Relaxed structures from a DFT study of Si3Ge (P-4m2) with Bi on 2.08% of the Si sites (7.5×10²⁰ cm⁻³); ordered alloy, periodic array of neutral dopants, site beside 2 Si and 2 Ge, at the undoped r2SCAN lattice

They can include metastable forms, forms that only their symmetry keeps from distorting, and reference structures, such as a clean host or a free molecule. Many lattices were held, and may come from another functional.

A doped cell (1 Bi, 16 Ge and 47 Si atoms), relaxed in r2SCAN on the undoped crystal's lattice:
64
Lattice="0 0 -10.9852 7.7711 7.7711 5.4926 7.7711 -7.7711 -5.4926" pbc="T T T"
Si 5.829 -3.885 -12.384
Si 9.714 -3.666 -12.231
Ge 7.732 -3.866 -10.935
Si 7.773 -5.828 -9.568
Si 3.887 -1.942 -9.586
Si 7.758 -1.919 -9.556
Si 11.669 -1.919 -9.556
Si 7.795 1.943 -9.582
Si 11.632 1.943 -9.582
Si 5.811 -1.926 -8.239
Si 9.714 -1.936 -8.235
Bi 1.943 1.943 -8.239
Si 5.883 1.943 -8.225
Si 9.714 1.943 -8.234
Si 13.545 1.943 -8.225
Si 5.805 -3.873 -6.922
Si 9.714 -3.887 -6.91
Si 5.827 -0.001 -6.892
Si 9.714 0.001 -6.895
Si 13.601 -0.001 -6.892
Si 5.827 3.887 -6.892
Si 9.714 3.884 -6.895
Si 1.943 -0.219 -6.738
Ge 7.751 -3.846 -5.543
Ge 11.676 -3.846 -5.543
Ge 7.774 0.003 -5.493
Ge 11.654 0.003 -5.493
Ge 7.774 3.883 -5.493
Ge 11.654 3.883 -5.493
Ge 3.925 -0.02 -5.442
Ge 15.503 -0.02 -5.442
Ge 3.925 3.905 -5.442
Si 7.552 -5.828 -4.247
Si 3.898 -1.966 -4.063
Si 7.77 -1.944 -4.094
Si 11.658 -1.944 -4.094
Si 3.884 1.943 -4.075
Si 7.772 1.943 -4.09
Si 11.655 1.943 -4.09
Si 7.77 5.829 -4.094
Si 9.714 -1.888 -2.76
Si 9.714 1.943 -2.751
Si 9.714 5.774 -2.76
Si 5.845 -1.96 -2.746
Si 1.943 1.943 -2.746
Si 5.835 1.943 -2.75
Si 13.593 1.943 -2.75
Si 5.845 5.845 -2.746
Si 1.943 0.001 -1.418
Si 5.852 -0.013 -1.429
Si 9.714 0.024 -1.403
Si 13.576 -0.013 -1.429
Si 5.852 3.898 -1.429
Si 9.714 3.861 -1.403
Ge 3.905 -0.04 -0.05
Ge 7.773 0.002 0
Ge 11.655 0.002 0
Ge 7.773 3.884 0
Ge 11.655 3.884 0
Si 4.105 1.943 1.246
Si 7.758 5.805 1.429
Si 5.811 5.811 2.746
Si 9.714 5.822 2.75
Ge 7.751 7.732 5.442

A doped cell (1 Bi, 16 Ge and 47 Si atoms), relaxed in r2SCAN on the undoped crystal's lattice:
64
Lattice="0 0 -10.9852 7.7711 7.7711 5.4926 7.7711 -7.7711 -5.4926" pbc="T T T"
Bi 7.772 -5.826 -15.088
Si 5.806 -3.852 -12.343
Si 9.738 -3.852 -12.343
Ge 7.772 -7.762 -10.978
Ge 7.773 -3.886 -10.979
Si 7.772 -5.824 -9.584
Si 3.868 -1.92 -9.582
Si 7.772 -1.937 -9.588
Si 11.676 -1.92 -9.582
Si 3.943 1.945 -9.596
Si 7.772 1.946 -9.586
Si 11.601 1.945 -9.596
Si 5.831 -5.826 -8.256
Si 9.714 -5.826 -8.256
Si 5.816 -1.918 -8.267
Si 9.728 -1.918 -8.266
Si 1.945 -1.936 -8.232
Si 13.6 -1.936 -8.233
Si 5.854 1.945 -8.237
Si 9.691 1.945 -8.237
Si 2.161 1.945 -8.088
Si 13.384 1.946 -8.088
Si 5.789 -3.865 -6.952
Si 9.755 -3.865 -6.952
Si 1.966 -0.028 -6.851
Si 5.832 0.003 -6.899
Si 9.713 0.003 -6.898
Si 13.579 -0.028 -6.852
Si 5.832 3.887 -6.899
Si 9.713 3.887 -6.899
Ge 7.772 -3.657 -5.664
Ge 3.889 -3.884 -5.501
Ge 3.912 -0.011 -5.469
Ge 7.772 0.024 -5.494
Ge 11.634 -0.011 -5.47
Ge 3.912 3.903 -5.468
Ge 7.772 3.862 -5.496
Ge 11.633 3.903 -5.468
Si 3.905 -1.96 -4.09
Si 11.639 -1.96 -4.09
Si 7.772 -1.892 -4.073
Si 3.894 1.945 -4.087
Si 7.772 1.944 -4.081
Si 11.65 1.945 -4.087
Si 7.772 5.779 -4.073
Si 5.829 -1.945 -2.74
Si 9.716 -1.945 -2.74
Si 5.83 1.945 -2.743
Si 9.715 1.945 -2.743
Si 1.983 -0.016 -1.459
Si 13.561 -0.016 -1.459
Si 5.832 0.003 -1.407
Si 9.712 0.003 -1.407
Si 5.833 3.887 -1.406
Si 9.713 3.887 -1.406
Ge 3.884 0.004 -0.01
Ge 7.772 0.003 -0.004
Ge 11.66 0.004 -0.009
Ge 3.885 3.886 -0.009
Ge 7.773 3.888 -0.003
Si 7.772 5.829 1.397
Si 5.816 5.808 2.719
Si 9.728 5.808 2.719
Ge 7.772 7.545 5.324
